Relaxed structures: Ag2Cu2TiS4

In Ag2Cu2TiS4, every S atom was replaced by Se or Te. Each began in the structure of Ag2Cu2TiS4, and the atoms and the lattice relaxed within its symmetry.

Ag2Cu2TiS4 (I-42m), relaxed in HSE06:
{"group": "I-42m", "cell": {"a": 5.591, "c": 11.708}, "sites": [["Ag", "4e", 0, 0, 0.257], ["Cu", "4c", 0, 0.5, 0], ["S", "8i", 0.2404, 0.2404, 0.893], ["Ti", "2a", 0, 0, 0]]}

Ag2Cu2TiS4 (I-42m), relaxed in r2SCAN+SOC:
{"group": "I-42m", "cell": {"a": 5.527, "c": 11.687}, "sites": [["Ag", "4e", 0, 0, 0.2544], ["Cu", "4c", 0, 0.5, 0], ["S", "8i", 0.2454, 0.2454, 0.893], ["Ti", "2a", 0, 0, 0]]}

Ag2Cu2TiS4 (I-42m), relaxed in PBE0:
{"group": "I-42m", "cell": {"a": 5.586, "c": 11.71}, "sites": [["Ag", "4e", 0, 0, 0.2568], ["Cu", "4c", 0, 0.5, 0], ["S", "8i", 0.2404, 0.2404, 0.893], ["Ti", "2a", 0, 0, 0]]}

Ag2Cu2TiSe4 (I-42m), relaxed in PBEsol:
{"group": "I-42m", "cell": {"a": 5.651, "c": 12.125}, "sites": [["Ag", "4e", 0, 0, 0.2434], ["Cu", "4c", 0, 0.5, 0], ["Se", "8i", 0.2458, 0.2458, 0.3902], ["Ti", "2a", 0, 0, 0]]}

Ag2Cu2TiSe4 (I-42m), relaxed in r2SCAN:
{"group": "I-42m", "cell": {"a": 5.726, "c": 12.312}, "sites": [["Ag", "4e", 0, 0, 0.2456], ["Cu", "4c", 0, 0.5, 0], ["Se", "8i", 0.2491, 0.2491, 0.3916], ["Ti", "2a", 0, 0, 0]]}

Ag2Cu2TiSe4 (I-42m), relaxed in r2SCAN+SOC:
{"group": "I-42m", "cell": {"a": 5.726, "c": 12.307}, "sites": [["Ag", "4e", 0, 0, 0.2455], ["Cu", "4c", 0, 0.5, 0], ["Se", "8i", 0.2491, 0.2491, 0.3915], ["Ti", "2a", 0, 0, 0]]}

Ag2Cu2TiSe4 (I-42m), relaxed in PBE0:
{"group": "I-42m", "cell": {"a": 5.787, "c": 12.315}, "sites": [["Ag", "4e", 0, 0, 0.2479], ["Cu", "4c", 0, 0.5, 0], ["Se", "8i", 0.2461, 0.2461, 0.8918], ["Ti", "2a", 0, 0, 0]]}

Ag2Cu2TiTe4 (I-42m), relaxed in PBEsol:
{"group": "I-42m", "cell": {"a": 5.977, "c": 12.825}, "sites": [["Ag", "4e", 0, 0, 0.2354], ["Cu", "4c", 0, 0.5, 0], ["Te", "8i", 0.2384, 0.2384, 0.3871], ["Ti", "2a", 0, 0, 0]]}

Ag2Cu2TiTe4 (I-42m), relaxed in r2SCAN:
{"group": "I-42m", "cell": {"a": 6.064, "c": 13.029}, "sites": [["Ag", "4e", 0, 0, 0.2369], ["Cu", "4c", 0, 0.5, 0], ["Te", "8i", 0.2417, 0.2417, 0.3884], ["Ti", "2a", 0, 0, 0]]}

Ag2Cu2TiTe4 (I-42m), relaxed in r2SCAN+SOC:
{"group": "I-42m", "cell": {"a": 6.064, "c": 13.027}, "sites": [["Ag", "4e", 0, 0, 0.2369], ["Cu", "4c", 0, 0.5, 0], ["Te", "8i", 0.2416, 0.2416, 0.3883], ["Ti", "2a", 0, 0, 0]]}

Ag2Cu2TiTe4 (I-42m), relaxed in PBE0:
{"group": "I-42m", "cell": {"a": 6.11, "c": 13.052}, "sites": [["Ag", "4e", 0, 0, 0.2391], ["Cu", "4c", 0, 0.5, 0], ["Te", "8i", 0.2456, 0.2456, 0.3889], ["Ti", "2a", 0, 0, 0]]}

Ag2Cu2TiSe4 (I-42m), held on the lattice of Ag2Cu2TiS4, relaxed in HSE06:
{"group": "I-42m", "cell": {"a": 5.592, "c": 11.707}, "sites": [["Ag", "4e", 0, 0, 0.2478], ["Cu", "4c", 0, 0.5, 0], ["Se", "8i", 0.2475, 0.2475, 0.3889], ["Ti", "2a", 0, 0, 0]]}

Ag2Cu2TiSe4 (I-42m), held on the lattice of Ag2Cu2TiS4, relaxed in PBEsol:
{"group": "I-42m", "cell": {"a": 5.458, "c": 11.493}, "sites": [["Ag", "4e", 0, 0, 0.2426], ["Cu", "4c", 0, 0.5, 0], ["Se", "8i", 0.2398, 0.2398, 0.3879], ["Ti", "2a", 0, 0, 0]]}

Ag2Cu2TiSe4 (I-42m), held on the lattice of Ag2Cu2TiS4, relaxed in r2SCAN:
{"group": "I-42m", "cell": {"a": 5.528, "c": 11.69}, "sites": [["Ag", "4e", 0, 0, 0.2446], ["Cu", "4c", 0, 0.5, 0], ["Se", "8i", 0.2428, 0.2428, 0.3889], ["Ti", "2a", 0, 0, 0]]}

Ag2Cu2TiSe4 (I-42m), held on the lattice of Ag2Cu2TiS4, relaxed in r2SCAN+SOC:
{"group": "I-42m", "cell": {"a": 5.527, "c": 11.686}, "sites": [["Ag", "4e", 0, 0, 0.2445], ["Cu", "4c", 0, 0.5, 0], ["Se", "8i", 0.2427, 0.2427, 0.3889], ["Ti", "2a", 0, 0, 0]]}

Ag2Cu2TiSe4 (I-42m), held on the lattice of Ag2Cu2TiS4, relaxed in PBE0:
{"group": "I-42m", "cell": {"a": 5.586, "c": 11.712}, "sites": [["Ag", "4e", 0, 0, 0.2477], ["Cu", "4c", 0, 0.5, 0], ["Se", "8i", 0.2474, 0.2474, 0.3889], ["Ti", "2a", 0, 0, 0]]}
